Relaxed structures: Fm-3m Pb(111) on P63mc GaN(10-10)

3 cells of Pb(111) on 2 of GaN(10-10), with [11-2] along [1-21-3]; the film is strained by +4.7% and −1.5% in the plane and −1.6% along its normal. The learned potential PET-MAD placed the film on the substrate, for up to three pairs of terminations. DFT then relaxed up to 6 Å on each side of the interface, with the rest of the substrate held and the rest of the film rigid, and the same atoms of each slab alone.

The interface (Ga28N28Pb15), relaxed in r2SCAN+rVV10:
71
Lattice="3.1824 5.1828 0 -3.1824 5.1828 0 0 0 44.8" pbc="T T F"
N 0 3.224 6.801
N 0 8.407 6.801
Ga -0.001 5.015 7.065
Ga -0.001 10.198 7.065
Ga -1.59 2.605 7.606
Ga 1.593 2.605 7.606
N -1.592 5.841 7.68
N 1.591 5.841 7.68
N -1.59 3.223 9.526
N 1.592 3.223 9.526
Ga -1.592 5.163 9.58
Ga 1.59 5.163 9.58
N -0.002 0.646 10.444
Ga 0.001 2.606 10.434
N -0.002 5.829 10.444
Ga 0.001 7.788 10.434
Ga 0 0 12.282
N 0 3.23 12.282
Ga 0 5.183 12.282
N 0 8.413 12.282
Ga -1.591 2.591 13.201
Ga 1.591 2.591 13.201
N -1.591 5.822 13.201
N 1.591 5.822 13.201
N -1.591 3.23 15.038
N 1.591 3.23 15.038
Ga -1.591 5.183 15.038
Ga 1.591 5.183 15.038
N 0 0.639 15.957
Ga 0 2.591 15.957
N 0 5.822 15.957
Ga 0 7.774 15.957
Ga 0 0 17.794
N 0 3.23 17.794
Ga 0 5.183 17.794
N 0 8.413 17.794
Ga -1.591 2.591 18.713
Ga 1.591 2.591 18.713
N -1.591 5.822 18.713
N 1.591 5.822 18.713
N 1.591 3.237 20.547
Ga 1.592 5.19 20.547
N -1.592 3.234 20.557
Ga -1.591 5.188 20.551
N 0 0.643 21.457
Ga 0.004 2.588 21.452
N 0.002 5.825 21.457
Ga -0.006 7.77 21.453
N 0.024 3.253 23.305
Ga 0.02 5.205 23.315
Ga 3.167 5.205 23.315
N -0.031 8.435 23.307
Ga -1.595 2.611 24.145
N -1.588 5.795 24.18
N 1.594 5.888 24.171
Ga -1.596 7.706 24.19
Pb -1.595 4.686 26.362
Pb 1.588 6.029 26.605
Pb 1.537 2.775 27.056
Pb -0.472 2.65 29.576
Pb -0.323 6.077 29.603
Pb -0.256 9.606 29.575
Pb 0.857 4.409 32.347
Pb -2.325 6.136 32.347
Pb 0.857 7.864 32.347
Pb -1.158 4.407 35.224
Pb 2.024 6.135 35.224
Pb -1.158 7.862 35.224
Pb -0.02 2.677 37.916
Pb -0.02 6.132 37.916
Pb -0.02 9.587 37.916

The strained slab of Fm-3m Pb(111) alone (Pb15), relaxed in r2SCAN+rVV10:
15
Lattice="3.1824 5.1828 0 -3.1824 5.1828 0 0 0 25.6" pbc="T T F"
Pb 1.478 2.699 7.379
Pb -1.704 4.427 7.379
Pb 1.479 6.154 7.379
Pb -0.456 2.697 9.984
Pb -0.456 6.153 9.984
Pb -0.456 9.608 9.984
Pb 0.82 4.419 12.791
Pb -2.363 6.147 12.791
Pb 0.82 7.874 12.791
Pb -1.196 4.417 15.669
Pb 1.986 6.145 15.669
Pb -1.196 7.872 15.669
Pb -0.057 2.687 18.36
Pb -0.057 6.143 18.36
Pb -0.057 9.598 18.36
